Relaxed surfaces of La3V2N6 (I4/mmm)

Miller indices refer to the conventional cell with roughly a = 3.9 Å, c = 19.5 Å. A slab's termination, or an adsorbate's site, needn't be the most stable one. Unless it was free, the lattice is the bulk crystal's, which may come from another functional.

A (001) slab (3 La, 6 N and 2 V atoms), relaxed in r2SCAN:
11
Lattice="3.8984 0 0 0 3.8984 0 0 0 23.3641" pbc="T T F"
N 0 0 7.837
La 1.949 1.949 8.17
V 0 0 9.584
N 1.949 0 9.92
N 0 1.949 9.92
La 1.949 1.949 11.682
N 1.949 0 13.445
N 0 1.949 13.445
V 0 0 13.78
La 1.949 1.949 15.194
N 0 0 15.527

A (001) slab with H added as an adsorbate (1 H, 12 La, 24 N and 8 V atoms), relaxed in r2SCAN with the first 24 atoms held:
45
Lattice="7.7968 0 0 0 7.7968 0 0 0 23.3641" pbc="T T F"
N 0 0 6.587
N 3.898 0 6.587
N 0 3.898 6.587
N 3.898 3.898 6.587
La 1.949 1.949 6.92
La 5.848 1.949 6.92
La 1.949 5.848 6.92
La 5.848 5.848 6.92
V 0 0 8.334
V 3.898 0 8.334
V 0 3.898 8.334
V 3.898 3.898 8.334
N 1.949 0 8.67
N 5.848 0 8.67
N 0 1.949 8.67
N 3.898 1.949 8.67
N 1.949 3.898 8.67
N 5.848 3.898 8.67
N 0 5.848 8.67
N 3.898 5.848 8.67
La 1.949 1.949 10.432
La 5.848 1.949 10.432
La 1.949 5.848 10.432
La 5.848 5.848 10.432
N 1.944 0 12.222
N 5.853 0 12.222
N 0 1.944 12.222
N 3.898 1.95 12.199
N 1.95 3.898 12.199
N 5.847 3.898 12.199
N 3.898 5.847 12.199
N 0 5.853 12.222
V 0 0 12.476
V 3.898 0 12.536
V 0 3.898 12.536
V 3.898 3.898 12.526
La 1.961 1.961 13.939
La 5.835 1.961 13.939
La 1.961 5.835 13.939
La 5.835 5.835 13.939
N 3.898 0 14.29
N 0 3.898 14.29
N 3.898 3.898 14.279
N 0 0 14.445
H 0 0 15.465

A (001) slab with H added as an adsorbate (1 H, 12 La, 24 N and 8 V atoms), relaxed in r2SCAN with the first 24 atoms held:
45
Lattice="7.7968 0 0 0 7.7968 0 0 0 23.3641" pbc="T T F"
N 0 0 6.587
N 3.898 0 6.587
N 0 3.898 6.587
N 3.898 3.898 6.587
La 1.949 1.949 6.92
La 5.848 1.949 6.92
La 1.949 5.848 6.92
La 5.848 5.848 6.92
V 0 0 8.334
V 3.898 0 8.334
V 0 3.898 8.334
V 3.898 3.898 8.334
N 1.949 0 8.67
N 5.848 0 8.67
N 0 1.949 8.67
N 3.898 1.949 8.67
N 1.949 3.898 8.67
N 5.848 3.898 8.67
N 0 5.848 8.67
N 3.898 5.848 8.67
La 1.949 1.949 10.432
La 5.848 1.949 10.432
La 1.949 5.848 10.432
La 5.848 5.848 10.432
N 1.942 0.004 12.21
N 5.855 0.004 12.21
N 0 1.948 12.244
N 3.898 1.952 12.2
N 1.95 3.899 12.201
N 5.847 3.899 12.201
N 3.898 5.848 12.19
N 0 5.859 12.216
V 0 0.006 12.466
V 0 3.897 12.543
V 3.898 3.914 12.524
V 3.898 7.784 12.529
La 1.984 1.969 13.919
La 5.813 1.969 13.919
La 1.947 5.844 13.96
La 5.85 5.844 13.96
N 0 3.892 14.296
N 3.898 3.904 14.279
N 3.898 7.792 14.283
N 0 7.662 14.447
H 0 0.392 15.326

A (001) slab with S added as an adsorbate (12 La, 24 N, 1 S and 8 V atoms), relaxed in r2SCAN with the first 24 atoms held:
45
Lattice="7.7968 0 0 0 7.7968 0 0 0 23.3641" pbc="T T F"
N 0 0 6.587
N 3.898 0 6.587
N 0 3.898 6.587
N 3.898 3.898 6.587
La 1.949 1.949 6.92
La 5.848 1.949 6.92
La 1.949 5.848 6.92
La 5.848 5.848 6.92
V 0 0 8.334
V 3.898 0 8.334
V 0 3.898 8.334
V 3.898 3.898 8.334
N 1.949 0 8.67
N 5.848 0 8.67
N 0 1.949 8.67
N 3.898 1.949 8.67
N 1.949 3.898 8.67
N 5.848 3.898 8.67
N 0 5.848 8.67
N 3.898 5.848 8.67
La 1.949 1.949 10.432
La 5.848 1.949 10.432
La 1.949 5.848 10.432
La 5.848 5.848 10.432
N 5.85 0.002 11.931
N 1.952 3.901 12.016
N 3.91 1.956 12.109
N 7.787 1.957 12.112
N 3.916 5.842 12.112
N 7.781 5.841 12.113
N 5.849 3.896 12.187
N 1.951 7.794 12.289
V 3.935 0.005 12.443
V 7.759 0.004 12.446
V 0.061 3.9 12.494
V 3.835 3.901 12.492
La 5.845 5.84 13.946
La 5.846 1.965 13.95
N 4.2 0.008 14.119
N 7.496 0.006 14.122
La 1.951 1.841 14.169
N 0.078 3.899 14.212
N 3.824 3.899 14.211
La 1.95 5.955 14.167
S 1.966 7.795 16.185

A (001) slab with S added as an adsorbate (12 La, 24 N, 1 S and 8 V atoms), relaxed in r2SCAN with the first 24 atoms held:
45
Lattice="7.7968 0 0 0 7.7968 0 0 0 23.3641" pbc="T T F"
N 0 0 6.587
N 3.898 0 6.587
N 0 3.898 6.587
N 3.898 3.898 6.587
La 1.949 1.949 6.92
La 5.848 1.949 6.92
La 1.949 5.848 6.92
La 5.848 5.848 6.92
V 0 0 8.334
V 3.898 0 8.334
V 0 3.898 8.334
V 3.898 3.898 8.334
N 1.949 0 8.67
N 5.848 0 8.67
N 0 1.949 8.67
N 3.898 1.949 8.67
N 1.949 3.898 8.67
N 5.848 3.898 8.67
N 0 5.848 8.67
N 3.898 5.848 8.67
La 1.949 1.949 10.432
La 5.848 1.949 10.432
La 1.949 5.848 10.432
La 5.848 5.848 10.432
N 1.955 0 12.159
N 5.842 0 12.159
N 0 1.955 12.159
N 3.898 1.955 12.189
N 1.955 3.898 12.189
N 5.842 3.898 12.189
N 0 5.842 12.159
N 3.898 5.842 12.189
V 0 0 12.459
V 3.898 0 12.508
V 0 3.898 12.508
V 3.898 3.898 12.533
La 1.949 1.949 13.965
La 5.848 1.949 13.965
La 1.949 5.848 13.965
La 5.848 5.848 13.965
N 0 0 14.234
N 3.898 0 14.244
N 0 3.898 14.244
N 3.898 3.898 14.272
S 0 0 15.931

A (001) slab with S added as an adsorbate (12 La, 24 N, 1 S and 8 V atoms), relaxed in r2SCAN with the first 24 atoms held:
45
Lattice="7.7968 0 0 0 7.7968 0 0 0 23.3641" pbc="T T F"
N 0 0 6.587
N 3.898 0 6.587
N 0 3.898 6.587
N 3.898 3.898 6.587
La 1.949 1.949 6.92
La 5.848 1.949 6.92
La 1.949 5.848 6.92
La 5.848 5.848 6.92
V 0 0 8.334
V 3.898 0 8.334
V 0 3.898 8.334
V 3.898 3.898 8.334
N 1.949 0 8.67
N 5.848 0 8.67
N 0 1.949 8.67
N 3.898 1.949 8.67
N 1.949 3.898 8.67
N 5.848 3.898 8.67
N 0 5.848 8.67
N 3.898 5.848 8.67
La 1.949 1.949 10.432
La 5.848 1.949 10.432
La 1.949 5.848 10.432
La 5.848 5.848 10.432
N 5.854 0.004 12.105
N 0.004 5.854 12.105
N 1.958 0.003 12.219
N 0.003 1.958 12.219
N 3.906 1.956 12.168
N 1.956 3.906 12.168
N 5.847 3.902 12.186
N 3.902 5.847 12.186
V 3.916 0.013 12.506
V 0.013 3.916 12.506
V 3.894 3.894 12.523
V 7.784 7.784 12.452
La 5.87 1.946 13.971
La 1.957 1.957 13.974
La 5.83 5.83 13.955
La 1.946 5.87 13.971
N 3.99 0.011 14.238
N 0.011 3.99 14.238
N 3.887 3.887 14.262
N 7.7 7.7 14.254
S 0.303 0.303 15.876
